Relaxed structures from a DFT study of interstitial O in amorphous In-Ga-Zn oxide (In:Ga:Zn = 1:4:1)

They can include metastable forms and reference structures, such as a clean host or a free molecule. Learned potentials proposed many of the starting structures, and made any amorphous part.

A periodic cell (Ga48In12O103Zn12, charge -2), relaxed in HSE06:
175
Lattice="12.8583 0 0 0 12.8583 0 0 0 12.8583" pbc="T T T"
O 0.74 7.403 0.021
O 2.586 10.927 0.02
Ga 9.665 2.453 0.22
Ga 11.874 8.19 0.177
Ga 6.163 10.196 0.207
In 1.668 12.798 0.244
Ga 6.769 6.923 0.528
O 5.981 1.227 0.637
Ga 3.35 5.12 0.561
O 7.486 11.518 0.574
O 11.071 6.455 0.655
O 11.157 1.587 0.83
O 8.274 5.873 0.763
Zn 11.556 12.391 0.798
O 4.072 3.402 0.941
O 6.774 8.653 1.13
O 1.461 2.047 1.227
Ga 5.075 12.476 1.284
Zn 7.016 4.349 1.362
O 8.624 3.008 1.645
O 9.598 9.378 1.559
Ga 9.001 11.121 1.634
O 3.418 0.369 1.715
O 2.197 8.742 1.697
O 5.128 10.619 1.76
O 0.422 12.157 1.774
In 12.518 2.695 1.948
O 5.896 6.011 1.874
Ga 3.121 2.223 1.996
O 12.085 8.629 2.045
Zn 7.04 1.665 2.28
O 2.995 5.678 2.368
Ga 11.383 5.99 2.383
Zn 3.586 9.746 2.385
O 11.106 4.183 2.546
O 10.462 11.992 2.476
Ga 0.842 8.012 2.642
O 0.294 6.247 2.864
O 6.411 3.31 2.972
Ga 4.601 6.463 3.049
Ga 10.514 8.852 2.993
O 5.667 0.012 3.131
O 8.236 0.471 3.112
Ga 9.416 3.63 3.159
In 6.648 9.123 3.185
O 8.012 10.648 3.25
O 10.213 7.037 3.414
Ga 0.348 12.829 3.413
O 11.945 1.314 3.528
O 4.629 8.295 3.539
Ga 10.015 0.563 3.6
Ga 1.646 5.246 3.644
O 0.904 3.569 3.678
O 3.694 2.455 3.763
Ga 7.148 12.079 3.998
In 3.788 12.79 3.991
Ga 5.176 3.535 4.212
O 3.25 10.682 4.16
O 1.853 0.525 4.278
O 8.594 4.755 4.302
O 1.062 8.602 4.324
O 9.782 2.313 4.407
Ga 8.743 6.529 4.42
O 4.736 5.299 4.477
O 7.27 7.632 4.538
Zn 1.446 10.395 4.808
O 12.811 11.641 4.797
Zn 1.828 2.383 4.905
O 10.697 9.354 4.89
O 5.948 10.514 4.922
Zn 11.787 2.643 5.029
O 2.133 6.035 5.235
Ga 4.406 9.516 5.189
Ga 11.158 11.063 5.342
O 10.017 12.462 5.258
O 7.293 12.546 5.822
O 4.545 0.3 5.909
O 11.112 4.171 5.944
Zn 9.301 3.43 6.013
O 5.492 3.096 6.072
O 9.175 7.082 6.169
In 1.182 7.731 6.185
In 3.93 5.958 6.299
O 12.104 7.01 6.324
O 12.832 1.709 6.36
O 4.354 8.046 6.377
Ga 10.656 8.098 6.392
Ga 5.698 11.802 6.536
O 2.517 2.642 6.644
Ga 4.141 1.876 6.717
O 1.47 9.832 6.672
Ga 8.881 12.781 6.723
In 7.245 7.533 6.784
O 4.324 10.537 6.889
O 5.94 5.9 6.983
In 0.335 12.681 6.964
Ga 11.769 5.328 7.143
O 11.704 11.285 7.128
Ga 6.478 4.127 7.274
O 8.262 4.363 7.284
O 9.288 1.564 7.388
O 0.593 4.841 7.667
Ga 2.653 10.707 7.736
O 2.202 12.46 7.723
O 6.543 9.16 7.911
O 9.046 11.328 7.895
In 0.669 2.781 8.045
O 2.071 7.228 7.952
O 3.679 4.942 8.148
Ga 4.708 8.768 8.101
O 10.577 8.771 8.1
O 6.22 12.175 8.331
Ga 10.656 10.562 8.44
O 4.474 1.838 8.517
O 10.629 5.938 8.454
Ga 1.972 5.464 8.726
O 7.679 6.621 8.838
Ga 10.01 2.217 8.932
O 11.55 3.186 8.882
Ga 8.99 5.21 8.916
O 3.27 9.538 9.01
O 0.462 0.87 9.106
O 5.974 4.013 9.125
Zn 5.742 5.951 9.117
In 7.477 10.68 9.16
Ga 4.05 3.473 9.336
Ga 5.315 0.481 9.469
O 2.052 3.52 9.529
O 4.739 7.469 9.493
Ga 2.077 0.021 9.713
O 8.89 3.495 9.709
Ga 1.964 8.206 9.656
In 11.373 7.435 9.823
O 0.2 8.762 9.825
O 3.875 12.291 9.819
O 1.506 11.174 10.122
O 10.586 0.949 10.222
O 11.067 10.917 10.151
O 2.056 6.393 10.311
O 8.349 9.263 10.409
Ga 7.95 7.494 10.486
Zn 7.262 3.151 10.637
Zn 11.595 3.984 10.721
O 7.925 12.081 10.662
Ga 12.403 1.074 10.761
O 6.157 1.402 10.815
O 12.252 5.779 10.808
O 9.288 6.229 10.765
Ga 12.786 10.577 10.83
In 3.702 10.724 11.148
O 3.932 3.2 11.17
O 2.212 1.051 11.349
Ga 9.546 12.722 11.29
O 0.055 2.702 11.405
Ga 1.943 2.956 11.378
Ga 4.608 7.712 11.363
O 2.812 8.695 11.363
O 6.529 7.026 11.549
O 10.729 8.307 11.609
O 5.345 9.447 11.566
Zn 9.795 9.939 11.589
Ga 0.945 6.021 11.729
O 12.676 12.514 11.879
Ga 6.948 0.12 12.111
O 8.609 1.21 12.215
O 10.241 3.942 12.189
O 6.624 3.769 12.342
O 5.295 11.928 12.306
Ga 5.205 2.646 12.417
O 1.801 4.559 12.51
Ga 9.708 5.678 12.504
O 12.845 9.829 12.512
O 4.166 6.505 12.645
O 10.039 11.548 12.625
Ga 1.715 9.177 12.822
